Relaxed point defects in Ga2GeS (I-42d)

Each is one defect in a periodic cell, named by the atoms that it adds and removes. Nearby atoms may have rearranged, and its site needn't be the most stable one. Unless it was free, the lattice is the bulk crystal's, which may come from another functional.

Ga in place of one S atom (Ga25Ge12S11, charge -2, atomic moments summing to 0.6 μB), relaxed in r2SCAN+rVV10:
48
Lattice="2.7793 -8.3378 -5.6424 2.7793 8.3378 -5.6424 8.3378 -2.7793 5.6424" pbc="T T T"
Ge 5.569 -2.8 -8.478
Ge 5.512 2.808 -8.458
Ga 4.144 -4.121 -7.051
Ga 6.866 -1.309 -7.107
Ga 4.245 1.26 -7.117
S 5.553 -5.57 -5.669
Ge 8.267 -2.726 -5.687
S 11.086 -0.018 -5.666
Ge 2.888 2.727 -5.687
Ge 13.867 -2.769 -5.596
Ge 8.363 2.783 -5.557
S 5.57 5.564 -5.623
Ga 5.562 -0.001 -5.529
Ga 4.124 -6.901 -4.222
Ga 6.984 -4.171 -4.248
Ga 12.503 -4.179 -4.201
Ga 4.227 -1.457 -4.246
Ga 9.614 -1.357 -4.247
Ga 6.891 1.434 -4.216
Ga 4.153 4.145 -4.234
S 5.58 -8.322 -2.886
S 11.036 -2.775 -2.892
Ge 8.337 -5.573 -2.825
S 5.555 -2.859 -2.777
Ge 2.788 -0.099 -2.837
Ge 8.341 0.087 -2.823
S 5.57 2.851 -2.751
Ga 6.973 -1.367 -1.467
Ga 4.162 1.339 -1.459
Ga 9.733 -9.756 -1.414
Ga 6.915 -6.904 -1.403
Ga 4.186 -4.255 -1.372
Ga 9.746 -4.208 -1.423
Ga 1.37 -1.334 -1.364
Ga 9.779 1.332 -1.382
Ga 6.944 4.24 -1.371
Ge 11.087 -5.566 0.03
S 8.378 -2.753 -0.02
Ge 5.579 -0.007 -0.049
S 8.347 2.777 -0.001
Ga 9.718 -6.951 1.381
Ga 6.963 -4.125 1.388
Ga 4.224 -1.371 1.392
Ga 9.837 -1.404 1.404
Ga 6.916 1.381 1.39
S 8.336 -5.539 2.834
Ge 5.567 -2.773 2.818
S 8.349 -0.016 2.788

S in place of one Ge atom (Ga64Ge31S33, charge +2), relaxed in r2SCAN+rVV10:
128
Lattice="11.117 11.117 0 -11.117 11.117 0 0 11.117 11.2848" pbc="T T T"
Ge -5.56 5.567 0.009
Ge 0.001 5.58 0.004
S -2.779 8.339 0.002
S 2.776 8.341 0.002
Ge -0.001 11.12 0.003
Ge 5.542 11.127 0.003
S -2.774 13.893 0.001
S 2.777 13.886 0
S 8.359 13.872 0.012
Ge -0.001 16.666 0.004
S 2.75 19.467 0.007
S 0.001 22.229 0.001
Ga -1.374 4.215 1.413
Ga -4.203 6.968 1.408
Ga 1.358 6.965 1.413
Ga -6.902 9.734 1.401
Ga -1.359 9.733 1.411
Ga 4.183 9.734 1.41
Ga -4.186 12.507 1.408
Ga 1.354 12.505 1.41
Ga 6.9 12.506 1.411
Ga -6.912 15.296 1.433
Ga -1.36 15.277 1.414
Ga 4.199 15.273 1.401
Ga 1.37 18.022 1.416
Ga -4.208 18.056 1.436
Ga -9.736 12.593 1.454
Ga -1.39 20.763 1.455
S 2.772 5.555 2.821
Ge -0.007 8.345 2.822
Ge 5.541 8.347 2.817
Ge -5.558 8.355 2.83
S -8.375 11.123 2.76
S -2.776 11.119 2.822
S 2.775 11.115 2.824
S 8.372 11.109 2.774
Ge -5.548 13.893 2.819
Ge 0.005 13.9 2.821
Ge 5.555 13.899 2.83
Ge 11.042 13.903 2.831
S -2.775 16.671 2.826
S 2.794 16.669 2.82
S 8.326 16.684 2.825
Ge 0.072 19.462 2.829
Ga -1.385 6.983 4.234
Ga -4.159 9.714 4.235
Ga 1.389 9.7 4.22
Ga -1.39 12.545 4.222
Ga 4.161 12.533 4.233
Ga -6.936 12.558 4.244
Ga -9.717 15.244 4.213
Ga -4.17 15.256 4.241
Ga 1.386 15.267 4.224
Ga 6.944 15.262 4.235
Ga -6.951 18.099 4.239
Ga -1.397 18.116 4.214
Ga 4.172 18.108 4.232
Ga -4.185 20.791 4.244
Ga 1.408 20.848 4.255
Ga -1.406 23.636 4.267
Ge -2.779 8.338 5.642
Ge 2.773 8.351 5.639
S 0.003 11.117 5.643
Ge -2.776 13.891 5.644
Ge 2.781 13.917 5.635
S -5.561 16.671 5.642
S -0.004 16.69 5.623
S 5.559 16.68 5.643
Ge -2.77 19.462 5.648
Ge 2.789 19.465 5.647
S -0.004 22.229 5.642
Ge 2.77 25.01 5.644
S 0.003 27.771 5.628
S -5.541 11.119 5.661
Ge 8.327 13.907 5.654
S -5.577 22.228 5.659
Ga -1.388 9.715 7.028
Ga 1.394 12.531 7.024
Ga -6.979 15.284 7.046
Ga -1.441 15.303 7.042
Ga -9.676 18.052 7.042
Ga -4.14 18.062 7.043
Ga -4.123 12.512 7.074
Ga 4.138 15.297 7.052
Ga 1.408 18.08 7.05
Ga 6.979 18.069 7.057
Ga -6.992 20.832 7.074
Ga -1.423 20.844 7.067
Ga 4.143 20.852 7.058
Ga -4.145 23.623 7.057
Ga 1.419 23.624 7.063
Ga -1.406 26.396 7.059
Ge 2.782 11.196 8.45
S -0.008 13.858 8.519
S 5.564 13.909 8.463
Ge -2.773 16.694 8.469
Ge 2.771 16.685 8.455
Ge 8.342 16.68 8.456
S 5.551 19.446 8.469
S -5.556 19.454 8.462
S -0.003 19.457 8.465
Ge -2.78 22.245 8.464
Ge 2.776 22.234 8.464
Ge 8.339 22.161 8.458
S 0.002 25.004 8.468
S 5.56 25.005 8.463
Ge 2.772 27.78 8.466
S 0.01 30.6 8.522
Ga -1.474 12.503 9.831
Ga -6.942 18.03 9.85
Ga -9.644 20.857 9.827
Ga -4.179 15.331 9.854
Ga 1.384 15.341 9.878
Ga 4.15 18.04 9.882
Ga -1.389 18.055 9.879
Ga -4.158 20.879 9.873
Ga 1.386 20.885 9.877
Ga 6.903 20.871 9.878
Ga -6.905 23.61 9.869
Ga -1.388 23.591 9.879
Ga 4.159 23.597 9.87
Ga -4.154 26.44 9.883
Ga 1.388 26.423 9.88
Ga -1.386 29.135 9.88
S 2.76 13.869 11.269
Ge 5.557 16.681 11.278
S 8.356 19.473 11.278
Ge -5.544 22.239 11.281

Ge in place of one S atom (Ga64Ge33S31, charge -2), relaxed in r2SCAN+rVV10:
128
Lattice="11.117 11.117 0 -11.117 11.117 0 0 11.117 11.2848" pbc="T T T"
Ge -5.558 5.567 0.001
Ge 5.554 5.553 0
Ge -5.566 11.115 0.002
Ge 5.569 11.129 0.008
S -8.352 13.89 0.012
S 8.336 13.894 0.004
S -2.774 19.444 0.005
S 2.774 19.456 0.008
Ge -0.005 22.24 0.036
Ga -1.341 4.184 1.408
Ga 1.365 6.95 1.4
Ga -4.196 6.963 1.409
Ga -1.349 9.733 1.393
Ga 4.207 9.723 1.404
Ga -6.926 9.754 1.419
Ga -4.213 12.515 1.406
Ga 1.342 12.507 1.395
Ga 6.92 12.504 1.421
Ga -6.919 15.28 1.413
Ga -1.371 15.289 1.397
Ga 4.195 15.284 1.405
Ga -4.208 18.065 1.407
Ga 1.338 18.06 1.409
Ga -9.777 12.524 1.472
Ga -1.345 20.824 1.458
S 2.769 5.546 2.812
S -2.784 5.567 2.817
Ge -0.002 8.34 2.816
Ge 5.555 8.339 2.829
S -8.316 11.109 2.803
S -2.781 11.112 2.814
S 2.776 11.114 2.812
S 8.299 11.102 2.788
Ge -5.568 13.893 2.835
Ge -0.005 13.907 2.816
Ge 5.56 13.914 2.823
S -2.781 16.674 2.808
S 2.782 16.665 2.815
Ge 5.545 19.458 2.818
Ge 11.042 13.903 2.859
Ge 0.06 19.456 2.856
Ga -1.385 6.977 4.237
Ga -4.18 9.7 4.23
Ga 1.394 9.694 4.229
Ga -6.98 12.545 4.241
Ga -1.395 12.544 4.227
Ga 4.174 12.54 4.228
Ga -9.728 15.219 4.243
Ga -4.167 15.264 4.219
Ga 1.383 15.268 4.235
Ga 6.934 15.287 4.25
Ga -6.962 18.088 4.217
Ga -1.399 18.135 4.238
Ga 4.178 18.079 4.246
Ga -4.152 20.805 4.236
Ga 1.382 20.89 4.279
Ga -1.397 23.568 4.265
S -5.56 11.115 5.639
S -0.001 11.113 5.643
S 5.557 11.115 5.634
Ge -2.782 13.905 5.643
Ge 2.782 13.905 5.64
Ge 8.335 13.918 5.587
S -5.564 16.674 5.617
S -0.001 16.676 5.649
Ge 2.789 19.448 5.596
Ge -8.335 19.454 5.647
Ge 8.332 19.457 5.642
Ge -0.007 22.24 5.643
S 5.556 16.676 5.666
Ge -2.796 19.457 5.692
Ge 2.791 25.022 5.694
S -0.004 27.79 5.65
Ga -4.146 12.507 7.047
Ga -6.957 15.303 7.034
Ga -4.163 18.059 7.031
Ga 1.434 18.092 7.046
Ga -1.339 20.843 7.012
Ga 4.104 20.844 7.049
Ga -4.097 23.631 7.039
Ga 1.337 23.623 7.01
Ga -1.428 26.377 7.047
Ga -1.426 9.726 7.058
Ga 1.425 12.513 7.057
Ga -1.423 15.299 7.054
Ga 4.149 15.278 7.066
Ga -9.697 18.059 7.057
Ga 6.973 18.071 7.065
Ga -6.972 20.851 7.052
Ge -2.78 22.171 8.423
Ge 2.786 22.31 8.431
S -5.548 13.902 8.467
S -0.002 13.893 8.467
Ge -8.332 16.674 8.468
Ge -2.788 16.693 8.462
Ge 2.775 16.677 8.454
Ge 8.34 16.672 8.453
S -5.568 19.447 8.467
S 0.01 19.424 8.489
S 5.556 19.451 8.476
Ge -8.337 22.239 8.47
Ge 8.33 22.239 8.469
S -5.551 25.002 8.469
S 0.001 25.038 8.488
S -0.001 30.569 8.47
Ga 1.416 20.895 9.822
Ga -1.41 23.579 9.82
Ga -1.388 12.469 9.888
Ga -4.161 15.323 9.876
Ga 1.396 15.325 9.881
Ga -6.957 18.046 9.88
Ga -1.373 18.047 9.861
Ga 4.167 18.029 9.873
Ga -9.733 20.893 9.892
Ga -4.177 20.899 9.87
Ga 6.947 20.87 9.884
Ga -6.949 23.606 9.883
Ga 4.184 23.583 9.876
Ga -4.168 26.436 9.872
Ga 1.375 26.43 9.866
Ga -1.397 29.143 9.875
Ge 0 22.237 11.247
Ge -0.007 16.689 11.277
S -2.778 19.454 11.277
S 2.784 19.457 11.278
S -2.784 24.999 11.276
S 2.778 25.008 11.28
Ge 0.005 27.789 11.277
